Relaxed surfaces of NiSn2 (Fm-3m)

Miller indices refer to the conventional cell with roughly a = 6.2 Å. A slab's termination, or an adsorbate's site, needn't be the most stable one. Unless it was free, the lattice is the bulk crystal's, which may come from another functional.

A (111) slab (3 Ni and 6 Sn atoms), relaxed in r2SCAN:
9
Lattice="4.3996 0 0 -2.1998 3.8102 0 0 0 23.2606" pbc="T T F"
Sn 2.2 1.27 7.114
Ni 0 0 8.162
Sn 0 2.54 8.865
Sn 0 0 10.75
Ni 0 2.54 11.63
Sn 2.2 1.27 12.511
Sn 0 2.54 14.395
Ni 2.2 1.27 15.099
Sn 0 0 16.146

A (111) slab with H added as an adsorbate (1 H, 9 Ni and 18 Sn atoms), relaxed in r2SCAN with the first 15 atoms held:
28
Lattice="0 7.6203 0 -6.5994 3.8102 0 0 0 23.2606" pbc="T T F"
Sn -2.2 1.27 5.864
Sn -4.4 5.08 5.864
Sn 0 5.08 5.864
Ni 0 0 6.912
Ni -2.2 3.81 6.912
Ni -4.4 7.62 6.912
Sn -4.4 2.54 7.615
Sn 0 2.54 7.615
Sn -2.2 6.35 7.615
Sn 0 0 9.5
Sn -2.2 3.81 9.5
Sn -4.4 7.62 9.5
Ni -4.4 2.54 10.38
Ni 0 2.54 10.38
Ni -2.2 6.35 10.38
Sn -2.2 1.27 11.304
Sn -4.4 5.08 11.289
Sn 0 5.08 11.289
Sn -4.387 2.533 13.15
Sn -0.011 2.534 13.149
Sn -2.2 6.363 13.149
Ni -4.4 5.081 13.85
Ni -0.001 5.081 13.85
Ni -2.198 1.269 13.926
Sn -6.56 3.787 14.974
Sn -2.2 3.856 14.973
Sn -4.439 7.598 14.973
H -2.182 1.26 15.422

A (111) slab with H added as an adsorbate (1 H, 9 Ni and 18 Sn atoms), relaxed in r2SCAN with the first 15 atoms held:
28
Lattice="0 7.6203 0 -6.5994 3.8102 0 0 0 23.2606" pbc="T T F"
Sn -2.2 1.27 5.864
Sn -4.4 5.08 5.864
Sn 0 5.08 5.864
Ni 0 0 6.912
Ni -2.2 3.81 6.912
Ni -4.4 7.62 6.912
Sn -4.4 2.54 7.615
Sn 0 2.54 7.615
Sn -2.2 6.35 7.615
Sn 0 0 9.5
Sn -2.2 3.81 9.5
Sn -4.4 7.62 9.5
Ni -4.4 2.54 10.38
Ni 0 2.54 10.38
Ni -2.2 6.35 10.38
Sn -2.191 1.265 11.281
Sn -4.408 5.075 11.281
Sn 0 5.09 11.281
Sn -4.366 2.521 13.165
Sn 0 2.579 13.165
Sn -2.233 6.331 13.165
Ni -2.184 1.261 13.85
Ni -4.415 5.071 13.85
Ni 0 5.098 13.85
Sn 0 0 14.826
Sn -2.2 3.81 14.954
Sn -4.399 7.621 14.954
H 0 0.006 16.559

A (111) slab with CO added as an adsorbate (1 C, 9 Ni, 1 O and 18 Sn atoms), relaxed in r2SCAN with the first 15 atoms held:
29
Lattice="0 7.6203 0 -6.5994 3.8102 0 0 0 23.2606" pbc="T T F"
Sn -2.2 1.27 5.864
Sn -4.4 5.08 5.864
Sn 0 5.08 5.864
Ni 0 0 6.912
Ni -2.2 3.81 6.912
Ni -4.4 7.62 6.912
Sn -4.4 2.54 7.615
Sn 0 2.54 7.615
Sn -2.2 6.35 7.615
Sn 0 0 9.5
Sn -2.2 3.81 9.5
Sn -4.4 7.62 9.5
Ni -4.4 2.54 10.38
Ni 0 2.54 10.38
Ni -2.2 6.35 10.38
Sn -2.2 1.27 11.339
Sn -4.4 5.08 11.275
Sn 0 5.08 11.275
Sn -4.348 2.511 13.126
Sn -0.051 2.51 13.126
Sn -2.199 6.41 13.127
Ni -4.399 5.08 13.825
Ni 0 5.08 13.825
Ni -2.2 1.27 14.135
Sn -6.408 3.7 14.965
Sn -2.2 4.031 14.965
Sn -4.59 7.51 14.964
C -2.2 1.271 15.9
O -2.201 8.89 17.056
